Relaxed structures: Pnma Ni3B(011) on Fm-3m NdN(100)

2 cells of Ni3B(011) on 6 of NdN(100), with [100] along [001]; the film is strained by +0.1% and −1.6% in the plane and +1.0% along its normal. The learned potential PET-MAD placed the film on the substrate, for up to three pairs of terminations. DFT then relaxed up to 6 Å on each side of the interface, with the rest of the substrate held and the rest of the film rigid, and the same atoms of each slab alone.

The interface (32 B, 54 N, 54 Nd and 96 Ni atoms), relaxed in r2SCAN+rVV10:
236
Lattice="3.6376 3.6376 0 -10.913 10.913 0 0 0 50.4" pbc="T T F"
Nd 0.001 0.001 7.145
Nd -3.636 3.639 7.145
Nd 0.001 3.639 7.145
Nd -7.274 7.277 7.145
Nd -3.636 7.277 7.145
Nd -7.274 10.914 7.145
N -1.821 5.45 7.263
N 1.816 5.45 7.263
N -5.459 9.088 7.263
N -1.821 9.088 7.263
N -9.097 12.726 7.263
N -5.459 12.726 7.263
N -0.001 0.002 9.639
N -3.639 3.64 9.639
N -0.001 3.64 9.639
N -7.277 7.277 9.639
N -3.639 7.277 9.639
N -7.277 10.915 9.639
Nd -1.817 1.819 9.741
Nd 1.82 1.819 9.741
Nd -5.455 5.456 9.741
Nd -1.817 5.456 9.741
Nd -9.093 9.094 9.741
Nd -5.455 9.094 9.741
Nd 0 0 12.402
N -1.819 1.819 12.402
N 1.819 1.819 12.402
Nd -3.638 3.638 12.402
Nd 0 3.638 12.402
N -5.457 5.457 12.402
N -1.819 5.457 12.402
Nd -7.275 7.275 12.402
Nd -3.638 7.275 12.402
N -9.094 9.094 12.402
N -5.456 9.094 12.402
Nd -7.275 10.913 12.402
N 0 0 14.974
Nd -1.819 1.819 14.974
Nd 1.819 1.819 14.974
N -3.638 3.638 14.974
N 0 3.638 14.974
Nd -5.456 5.456 14.974
Nd -1.819 5.457 14.974
N -7.275 7.275 14.974
N -3.638 7.275 14.974
Nd -9.094 9.094 14.974
Nd -5.456 9.094 14.974
N -7.275 10.913 14.974
Nd 0 0 17.546
N -1.819 1.819 17.546
N 1.819 1.819 17.546
Nd -3.638 3.638 17.546
Nd 0 3.638 17.546
N -5.456 5.456 17.546
N -1.819 5.457 17.546
Nd -7.275 7.275 17.546
Nd -3.638 7.275 17.546
N -9.094 9.094 17.546
N -5.456 9.094 17.546
Nd -7.275 10.913 17.546
N 0 0 20.118
Nd -1.819 1.819 20.118
Nd 1.819 1.819 20.118
N -3.638 3.638 20.118
N 0 3.638 20.118
Nd -5.456 5.456 20.118
Nd -1.819 5.457 20.118
N -7.275 7.275 20.118
N -3.638 7.275 20.118
Nd -9.094 9.094 20.118
Nd -5.456 9.094 20.118
N -7.275 10.913 20.118
Nd 0 0 22.691
N -1.819 1.819 22.691
N 1.819 1.819 22.691
Nd -3.638 3.638 22.691
Nd 0 3.638 22.691
N -5.456 5.456 22.691
N -1.819 5.457 22.691
Nd -7.275 7.275 22.691
Nd -3.638 7.275 22.691
N -9.094 9.094 22.691
N -5.456 9.094 22.691
Nd -7.275 10.913 22.691
Nd -1.779 1.806 25.176
N 0.028 3.647 25.183
Nd -1.845 5.445 25.231
N -0.032 7.266 25.242
Nd -9.065 12.742 25.206
N -3.669 7.248 25.339
Nd -9.076 9.12 25.27
Nd -5.466 9.079 25.339
Nd -1.871 9.088 25.312
N -10.873 10.922 25.251
N -7.256 10.939 25.254
N -3.659 10.898 25.34
N -1.735 1.83 27.544
Nd 0.108 3.631 27.624
N 1.88 1.907 27.681
N -1.799 5.307 27.741
Nd -0.011 7.164 27.703
Nd -7.295 11.063 27.718
N -1.881 8.993 27.805
N -9.062 9.259 27.777
Nd 0.045 0.056 27.869
Nd -3.64 7.124 27.891
N -5.61 9.126 27.886
Nd -3.734 10.943 27.951
Ni -1.668 2.033 29.36
Ni 1.756 1.993 29.535
Ni -1.369 4.726 29.586
Ni -1.993 8.87 29.681
Ni -6.195 9.676 29.693
Ni -8.869 9.463 29.751
Ni -5.41 7.607 30.193
Ni -3.558 4.183 30.311
B 0.13 5.841 30.376
B 0.02 2.248 30.49
B -3.486 7.76 30.55
B -5.377 11.308 30.476
Ni -7.348 11.791 30.627
Ni 1.016 4.009 30.707
Ni -1.869 6.599 30.788
Ni -4.064 9.668 30.761
Ni -9.78 11.476 31.305
Ni -7.391 8.298 31.414
Ni -1.899 2.85 31.48
Ni -4.109 6.118 31.505
B -0.804 1.041 31.59
B -7.984 10.212 31.551
B -2.425 4.842 31.78
B -6.081 6.61 31.779
Ni 2.702 2.724 31.899
Ni -0.508 5.025 32.123
Ni -6.003 10.372 32.095
Ni -2.615 8.312 32.195
Ni -5.887 12.853 32.322
Ni 0.279 2.571 32.543
Ni -0.353 7.463 32.622
Ni -5.097 8.17 32.55
Ni -8.115 11.423 33.215
Ni 1.749 4.844 33.306
Ni -2.571 6.025 33.389
Ni -3.728 10.357 33.352
Ni 0.371 0.368 33.666
Ni -1.79 3.7 33.716
Ni -5.019 5.965 33.725
Ni -7.308 9.147 33.695
B -7.057 12.97 33.98
B 0.166 3.895 34.054
B -1.638 7.649 34.114
B -5.353 9.385 34.083
Ni 1.933 2.574 34.335
Ni -5.796 11.31 34.343
Ni -0.307 5.815 34.406
Ni -3.551 8.076 34.419
Ni -0.385 2.253 35.069
Ni -3.612 4.487 35.072
Ni -5.842 7.709 35.069
Ni -9.069 9.943 35.072
B -2.319 2.732 35.406
B -4.087 6.423 35.409
B -7.775 8.189 35.406
B -9.543 11.879 35.409
Ni 1.114 4.409 35.76
Ni -2.128 6.622 35.761
Ni -4.342 9.866 35.76
Ni -7.584 12.079 35.761
Ni 3.411 3.616 36.113
Ni -1.325 4.321 36.112
Ni -2.045 9.072 36.113
Ni -6.782 9.777 36.112
Ni 1.187 2.202 36.984
Ni 0.086 6.543 36.981
Ni -4.27 7.658 36.984
Ni -5.371 11.999 36.981
Ni -1.253 2.113 37.337
Ni -3.47 5.355 37.336
Ni -6.71 7.57 37.337
Ni -8.926 10.811 37.336
B 2.181 3.79 37.689
B -1.511 5.556 37.688
B -3.276 9.246 37.689
B -6.967 11.012 37.688
Ni 0.246 4.271 38.027
Ni -1.984 7.494 38.024
Ni -5.21 9.727 38.027
Ni -7.44 12.95 38.024
Ni 0.179 0.691 38.702
Ni -2.047 3.92 38.7
Ni -5.277 6.148 38.702
Ni -7.504 9.377 38.7
B -0.288 2.621 39.046
B -3.976 4.388 39.046
B -5.744 8.077 39.046
B -9.432 9.844 39.046
Ni 1.676 2.842 39.403
Ni -0.562 6.063 39.402
Ni -3.78 8.299 39.403
Ni -6.018 11.519 39.402
Ni -3.016 6 39.749
Ni -8.472 11.456 39.749
Ni 1.738 5.299 39.751
Ni -3.718 10.755 39.751
Ni -0.44 3.865 40.593
Ni -1.583 8.179 40.593
Ni -5.896 9.322 40.593
Ni -7.039 13.636 40.593
Ni 0.327 1.536 40.927
Ni -2.89 3.774 40.927
Ni -5.13 6.993 40.927
Ni -8.347 9.23 40.927
B 0.533 5.466 41.409
B -3.183 7.205 41.408
B -4.924 10.922 41.409
B -8.64 12.661 41.408
Ni 1.847 3.773 41.636
Ni -1.492 5.892 41.636
Ni -3.61 9.229 41.636
Ni -6.949 11.348 41.636
Ni -1.403 2.369 42.437
Ni -3.725 5.504 42.436
Ni -6.86 7.825 42.437
Ni -9.182 10.961 42.436
B -0.212 0.665 42.682
B -2.022 4.313 42.684
B -5.668 6.122 42.682
B -7.478 9.769 42.684
Ni -0.084 4.403 42.984
Ni -2.12 7.822 42.984
Ni -5.541 9.859 42.984
Ni -7.577 13.278 42.984
Ni 0.924 2.191 43.131
Ni 0.091 6.814 43.132
Ni -4.532 7.647 43.131
Ni -5.366 12.271 43.132

The strained slab of Pnma Ni3B(011) alone (32 B and 96 Ni atoms), relaxed in r2SCAN+rVV10:
128
Lattice="3.6376 3.6376 0 -10.913 10.913 0 0 0 26.88" pbc="T T F"
Ni -1.088 4.348 6.837
Ni -2.067 8.825 6.837
Ni -6.544 9.804 6.836
Ni -7.523 14.281 6.837
Ni -0.088 2.15 6.994
Ni -3.507 4.188 6.993
Ni -5.544 7.607 6.994
Ni -8.964 9.644 6.993
B 1.854 2.235 7.293
B 0.046 5.884 7.293
B -3.603 7.691 7.294
B -5.41 11.34 7.294
Ni 1.239 4.176 7.546
Ni -1.895 6.499 7.547
Ni -4.218 9.633 7.547
Ni -7.352 11.955 7.547
Ni -2.01 2.771 8.343
Ni -4.128 6.109 8.342
Ni -7.466 8.228 8.343
Ni -9.585 11.566 8.342
B -0.687 1.072 8.554
B -2.429 4.787 8.553
B -6.144 6.529 8.554
B -7.885 10.244 8.554
Ni 2.739 2.765 9.05
Ni -0.484 4.999 9.05
Ni -2.718 8.222 9.05
Ni -5.941 10.455 9.05
Ni 0.293 2.674 9.387
Ni -0.393 7.444 9.387
Ni -5.163 8.13 9.387
Ni -5.85 12.9 9.387
Ni 1.756 4.865 10.224
Ni -2.585 5.981 10.224
Ni -3.7 10.322 10.224
Ni -8.041 11.438 10.225
Ni 0.416 0.462 10.585
Ni -1.82 3.685 10.585
Ni -5.041 5.919 10.585
Ni -7.276 9.142 10.585
B 0.14 3.907 10.949
B -1.626 7.596 10.949
B -5.316 9.363 10.949
B -7.082 13.053 10.949
Ni 1.898 2.598 11.279
Ni -0.316 5.84 11.278
Ni -3.558 8.054 11.279
Ni -5.773 11.297 11.278
Ni -0.391 2.257 11.96
Ni -3.617 4.491 11.963
Ni -5.847 7.713 11.96
Ni -9.074 9.947 11.963
B -2.324 2.736 12.298
B -4.092 6.427 12.301
B -7.781 8.193 12.298
B -9.548 11.883 12.301
Ni 1.109 4.413 12.652
Ni -2.133 6.627 12.653
Ni -4.347 9.87 12.652
Ni -7.589 12.083 12.653
Ni 3.406 3.62 13.004
Ni -1.331 4.325 13.003
Ni -2.05 9.077 13.004
Ni -6.787 9.781 13.003
Ni 1.182 2.206 13.876
Ni 0.081 6.547 13.873
Ni -4.275 7.662 13.876
Ni -5.376 12.004 13.873
Ni -1.259 2.117 14.228
Ni -3.475 5.359 14.227
Ni -6.715 7.574 14.228
Ni -8.931 10.816 14.227
B 2.176 3.794 14.581
B -1.516 5.56 14.58
B -3.281 9.25 14.581
B -6.972 11.017 14.58
Ni 0.241 4.275 14.919
Ni -1.989 7.498 14.916
Ni -5.216 9.731 14.919
Ni -7.446 12.954 14.916
Ni 0.174 0.696 15.594
Ni -2.052 3.924 15.592
Ni -5.282 6.152 15.594
Ni -7.509 9.381 15.592
B -0.293 2.625 15.937
B -3.981 4.392 15.938
B -5.749 8.081 15.937
B -9.437 9.849 15.938
Ni 1.671 2.847 16.294
Ni -0.567 6.067 16.294
Ni -3.786 8.303 16.294
Ni -6.023 11.523 16.294
Ni 1.733 5.303 16.642
Ni -3.021 6.004 16.641
Ni -3.723 10.759 16.642
Ni -8.477 11.461 16.641
Ni -0.445 3.87 17.485
Ni -1.588 8.183 17.485
Ni -5.901 9.326 17.485
Ni -7.044 13.64 17.485
Ni 0.322 1.54 17.819
Ni -2.895 3.778 17.819
Ni -5.135 6.997 17.819
Ni -8.352 9.235 17.819
B 0.528 5.47 18.301
B -3.188 7.209 18.3
B -4.929 10.926 18.301
B -8.645 12.665 18.3
Ni 1.842 3.777 18.528
Ni -1.497 5.896 18.528
Ni -3.615 9.233 18.528
Ni -6.954 11.352 18.528
Ni -1.408 2.373 19.328
Ni -3.73 5.508 19.328
Ni -6.865 7.829 19.328
Ni -9.187 10.965 19.328
B -0.217 0.669 19.574
B -2.027 4.317 19.576
B -5.673 6.126 19.574
B -7.484 9.773 19.576
Ni -0.089 4.407 19.876
Ni -2.125 7.826 19.876
Ni -5.546 9.863 19.876
Ni -7.582 13.282 19.876
Ni 0.919 2.195 20.023
Ni 0.086 6.819 20.023
Ni -4.537 7.651 20.023
Ni -5.371 12.275 20.023

The interface (32 B, 54 N, 54 Nd and 96 Ni atoms), relaxed in r2SCAN+rVV10:
236
Lattice="3.6376 3.6376 0 -10.913 10.913 0 0 0 50.4" pbc="T T F"
Nd 0.001 0.001 6.848
Nd -3.636 3.639 6.848
Nd 0.001 3.639 6.848
Nd -7.274 7.277 6.848
Nd -3.636 7.277 6.848
Nd -7.274 10.914 6.848
N -1.821 5.45 6.966
N 1.816 5.45 6.966
N -5.459 9.088 6.966
N -1.821 9.088 6.966
N -9.097 12.726 6.966
N -5.459 12.726 6.966
N -0.001 0.002 9.342
N -3.639 3.64 9.342
N -0.001 3.64 9.342
N -7.277 7.277 9.342
N -3.639 7.277 9.342
N -7.277 10.915 9.342
Nd -1.817 1.819 9.443
Nd 1.82 1.819 9.443
Nd -5.455 5.456 9.443
Nd -1.817 5.456 9.443
Nd -9.093 9.094 9.443
Nd -5.455 9.094 9.443
Nd 0 0 12.104
N -1.819 1.819 12.104
N 1.819 1.819 12.104
Nd -3.638 3.638 12.104
Nd 0 3.638 12.104
N -5.457 5.457 12.104
N -1.819 5.457 12.104
Nd -7.275 7.275 12.104
Nd -3.638 7.275 12.104
N -9.094 9.094 12.104
N -5.456 9.094 12.104
Nd -7.275 10.913 12.104
N 0 0 14.676
Nd -1.819 1.819 14.676
Nd 1.819 1.819 14.676
N -3.638 3.638 14.676
N 0 3.638 14.676
Nd -5.456 5.456 14.676
Nd -1.819 5.457 14.676
N -7.275 7.275 14.676
N -3.638 7.275 14.676
Nd -9.094 9.094 14.676
Nd -5.456 9.094 14.676
N -7.275 10.913 14.676
Nd 0 0 17.249
N -1.819 1.819 17.249
N 1.819 1.819 17.249
Nd -3.638 3.638 17.249
Nd 0 3.638 17.249
N -5.456 5.456 17.249
N -1.819 5.457 17.249
Nd -7.275 7.275 17.249
Nd -3.638 7.275 17.249
N -9.094 9.094 17.249
N -5.456 9.094 17.249
Nd -7.275 10.913 17.249
N 0 0 19.821
Nd -1.819 1.819 19.821
Nd 1.819 1.819 19.821
N -3.638 3.638 19.821
N 0 3.638 19.821
Nd -5.456 5.456 19.821
Nd -1.819 5.457 19.821
N -7.275 7.275 19.821
N -3.638 7.275 19.821
Nd -9.094 9.094 19.821
Nd -5.456 9.094 19.821
N -7.275 10.913 19.821
Nd 0 0 22.393
N -1.819 1.819 22.393
N 1.819 1.819 22.393
Nd -3.638 3.638 22.393
Nd 0 3.638 22.393
N -5.456 5.456 22.393
N -1.819 5.457 22.393
Nd -7.275 7.275 22.393
Nd -3.638 7.275 22.393
N -9.094 9.094 22.393
N -5.456 9.094 22.393
Nd -7.275 10.913 22.393
Nd -5.456 5.468 24.94
N -7.26 7.303 24.94
Nd -5.45 9.104 24.925
Nd 1.793 1.812 24.981
N -0.041 3.609 25.018
N -3.655 3.655 24.998
Nd -1.826 5.453 24.992
Nd 1.777 5.454 24.998
N -3.622 7.282 24.967
Nd -9.059 9.09 24.958
N -7.262 10.95 24.98
N -7.29 14.52 25.01
N -5.383 9.162 27.282
N 1.666 5.416 27.431
N -5.446 5.55 27.43
N 1.682 1.766 27.462
Nd -3.717 3.719 27.535
N -1.84 5.498 27.475
Nd -7.245 7.267 27.521
Nd -3.677 7.347 27.466
N -8.92 9.145 27.502
Nd -7.158 10.893 27.497
Nd -7.247 14.461 27.455
Nd -0.091 3.578 27.599
Ni 1.347 5.545 29.254
Ni -5.549 5.596 29.342
Ni 1.56 1.654 29.385
Ni -1.801 5.536 29.383
Ni -8.255 9.051 29.418
Ni 2.795 3.783 29.924
B -2.133 3.707 30.018
B -2.258 7.488 30.037
B -6.313 9.212 29.963
B -7.571 12.813 29.952
Ni -4.222 7.854 30.183
Ni -6.497 11.176 30.292
Ni -4.051 4.138 30.736
Ni -6.54 7.474 30.745
Ni -0.736 2.352 30.885
Ni -9.762 9.945 30.919
B 0.673 0.948 31.123
B -4.725 6.204 31.12
B 0.838 6.19 31.231
B -4.8 11.644 31.193
Ni 0.677 4.254 31.355
Ni -4.99 9.684 31.413
Ni -2.765 6.383 31.506
Ni -8.319 12.047 31.569
Ni -2.631 8.828 31.759
Ni -7.457 9.597 31.834
Ni -1.84 4.235 31.896
Ni 2.854 3.567 32.162
Ni -0.527 6.377 32.74
Ni -4.916 7.457 32.713
Ni 0.603 2.085 32.817
Ni -6 11.893 32.763
Ni -1.877 1.989 33.094
Ni -4.107 5.157 33.068
Ni -7.362 7.369 33.076
Ni -9.503 10.684 33.171
B -3.874 9.04 33.393
B -2.156 5.433 33.483
B -7.544 10.845 33.454
B 1.527 3.705 33.558
Ni -5.814 9.549 33.745
Ni -0.37 4.123 33.778
Ni -2.6 7.346 33.77
Ni -8.05 12.776 33.852
Ni -0.422 0.552 34.521
Ni -2.659 3.769 34.48
Ni -5.894 5.99 34.468
Ni -8.095 9.207 34.485
B -0.901 2.469 34.821
B -6.357 7.925 34.821
B -0.952 7.873 34.818
B -6.408 13.329 34.818
Ni 1.058 2.669 35.172
Ni -1.156 5.912 35.171
Ni -4.398 8.125 35.172
Ni -6.612 11.369 35.171
Ni 1.141 5.119 35.524
Ni -3.596 5.824 35.523
Ni -4.316 10.575 35.524
Ni -9.052 11.28 35.523
Ni -1.084 3.704 36.395
Ni -2.185 8.046 36.393
Ni -6.54 9.161 36.395
Ni -7.641 13.502 36.393
Ni -0.284 1.401 36.747
Ni -3.524 3.616 36.748
Ni -5.74 6.858 36.747
Ni -8.98 9.072 36.748
B -0.09 5.293 37.101
B -3.781 7.059 37.099
B -5.546 10.749 37.101
B -9.238 12.515 37.099
Ni 1.202 3.54 37.436
Ni -2.024 5.773 37.439
Ni -4.254 8.997 37.436
Ni -7.481 11.23 37.439
Ni -2.088 2.195 38.127
Ni -4.318 5.417 38.124
Ni -7.544 7.651 38.127
Ni -9.774 10.874 38.124
B -2.556 4.123 38.456
B 2.849 4.07 38.456
B -2.608 9.526 38.456
B -8.013 9.579 38.456
Ni -0.598 4.34 38.815
Ni -2.828 7.569 38.815
Ni -6.055 9.797 38.815
Ni -8.285 13.025 38.815
Ni 0.174 2.038 39.163
Ni -0.524 6.797 39.165
Ni -5.282 7.494 39.163
Ni -5.981 12.254 39.165
Ni 1.608 4.231 40.007
Ni -2.716 5.363 40.008
Ni -3.848 9.687 40.007
Ni -8.173 10.82 40.008
Ni -1.943 3.042 40.366
Ni -5.164 5.276 40.364
Ni -7.399 8.499 40.366
Ni -10.62 10.733 40.364
B 0.006 3.252 40.794
B -1.74 6.965 40.795
B -5.45 8.708 40.794
B -7.196 12.421 40.795
Ni 1.72 1.949 41.036
Ni -0.437 5.248 41.036
Ni -3.737 7.406 41.036
Ni -5.893 10.705 41.036
Ni -0.558 1.57 41.844
Ni -3.696 3.89 41.843
Ni -6.014 7.027 41.844
Ni -9.152 9.346 41.843
B -4.299 5.782 42.124
B 1.187 5.811 42.125
B -9.756 11.238 42.124
B -4.269 11.268 42.125
Ni 1.043 3.839 42.427
Ni -2.328 5.926 42.426
Ni -4.414 9.296 42.427
Ni -7.784 11.382 42.426
Ni -1.35 3.717 42.644
Ni -2.205 8.319 42.642
Ni -6.807 9.174 42.644
Ni -7.662 13.775 42.642
Ni 1.264 1.695 43.448
Ni -0.184 5.704 43.448
Ni -4.192 7.152 43.448
Ni -5.64 11.16 43.448

The strained slab of Pnma Ni3B(011) alone (32 B and 96 Ni atoms), relaxed in r2SCAN+rVV10:
128
Lattice="3.6376 3.6376 0 -10.913 10.913 0 0 0 28" pbc="T T F"
Ni -0.28 0.303 7.04
Ni -2.431 3.607 7.04
Ni -5.735 5.76 7.04
Ni -7.887 9.064 7.04
B -0.582 3.752 7.505
B -2.242 7.549 7.505
B -6.039 9.208 7.505
B -7.698 13.005 7.505
Ni 1.25 2.476 7.624
Ni -0.967 5.716 7.624
Ni -4.207 7.933 7.625
Ni -6.424 11.173 7.624
Ni -1.033 2.089 8.364
Ni -4.217 4.362 8.363
Ni -6.49 7.545 8.364
Ni -9.673 9.819 8.363
B 0.691 0.863 8.666
B -4.766 6.32 8.666
B 0.646 6.275 8.666
B -4.81 11.732 8.665
Ni 0.539 4.312 8.958
Ni -2.802 6.428 8.958
Ni -4.918 9.769 8.958
Ni -8.259 11.884 8.959
Ni 2.77 3.434 9.38
Ni -1.924 4.195 9.38
Ni -2.686 8.89 9.38
Ni -7.381 9.652 9.38
Ni 0.546 2.062 10.264
Ni -0.552 6.42 10.264
Ni -4.911 7.518 10.264
Ni -6.009 11.876 10.264
Ni -1.903 1.974 10.615
Ni -4.103 5.232 10.614
Ni -7.359 7.43 10.615
Ni -9.56 10.688 10.614
B 1.551 3.649 10.96
B -2.14 5.415 10.958
B -3.905 9.106 10.96
B -7.597 10.872 10.958
Ni -0.379 4.128 11.276
Ni -2.619 7.346 11.276
Ni -5.835 9.585 11.276
Ni -8.075 12.802 11.276
Ni -0.455 0.552 11.983
Ni -2.68 3.783 11.98
Ni -5.912 6.009 11.983
Ni -8.137 9.239 11.98
B -0.927 2.49 12.316
B -6.384 7.946 12.316
B -0.978 7.894 12.313
B -6.435 13.35 12.313
Ni 1.032 2.69 12.668
Ni -1.183 5.933 12.667
Ni -4.425 8.146 12.668
Ni -6.639 11.389 12.667
Ni 1.114 5.14 13.019
Ni -3.623 5.844 13.018
Ni -4.342 10.596 13.019
Ni -9.079 11.301 13.018
Ni -1.11 3.725 13.891
Ni -2.212 8.066 13.888
Ni -6.567 9.182 13.891
Ni -7.668 13.523 13.888
Ni -0.31 1.422 14.243
Ni -3.551 3.637 14.243
Ni -5.767 6.879 14.243
Ni -9.007 9.093 14.243
B -0.116 5.313 14.596
B -3.808 7.08 14.595
B -5.573 10.77 14.596
B -9.264 12.536 14.595
Ni 1.175 3.561 14.931
Ni -2.051 5.794 14.934
Ni -4.281 9.017 14.931
Ni -7.508 11.251 14.934
Ni -2.115 2.216 15.622
Ni -4.344 5.438 15.619
Ni -7.571 7.672 15.622
Ni -9.801 10.895 15.619
B -2.583 4.144 15.951
B 2.822 4.091 15.952
B -2.635 9.547 15.952
B -8.04 9.6 15.951
Ni -0.625 4.361 16.311
Ni -2.855 7.59 16.31
Ni -6.082 9.818 16.311
Ni -8.312 13.046 16.31
Ni 0.148 2.058 16.658
Ni -0.551 6.818 16.661
Ni -5.309 7.515 16.658
Ni -6.008 12.274 16.661
Ni 1.581 4.252 17.503
Ni -2.743 5.384 17.503
Ni -3.875 9.708 17.503
Ni -8.2 10.84 17.503
Ni -1.97 3.063 17.862
Ni -5.191 5.297 17.86
Ni -7.426 8.519 17.862
Ni -10.647 10.753 17.86
B -0.02 3.273 18.289
B -1.766 6.985 18.291
B -5.477 8.729 18.289
B -7.223 12.442 18.291
Ni 1.693 1.97 18.531
Ni -0.463 5.269 18.531
Ni -3.764 7.427 18.531
Ni -5.92 10.726 18.531
Ni -0.585 1.591 19.34
Ni -3.723 3.911 19.339
Ni -6.041 7.047 19.34
Ni -9.179 9.367 19.339
B -4.326 5.803 19.62
B 1.161 5.832 19.62
B -9.783 11.259 19.62
B -4.296 11.289 19.62
Ni 1.016 3.86 19.922
Ni -2.354 5.946 19.922
Ni -4.44 9.316 19.922
Ni -7.811 11.403 19.922
Ni -1.377 3.738 20.14
Ni -2.232 8.34 20.138
Ni -6.834 9.194 20.14
Ni -7.689 13.796 20.138
Ni 1.237 1.716 20.944
Ni -0.21 5.725 20.943
Ni -4.219 7.172 20.944
Ni -5.667 11.181 20.943
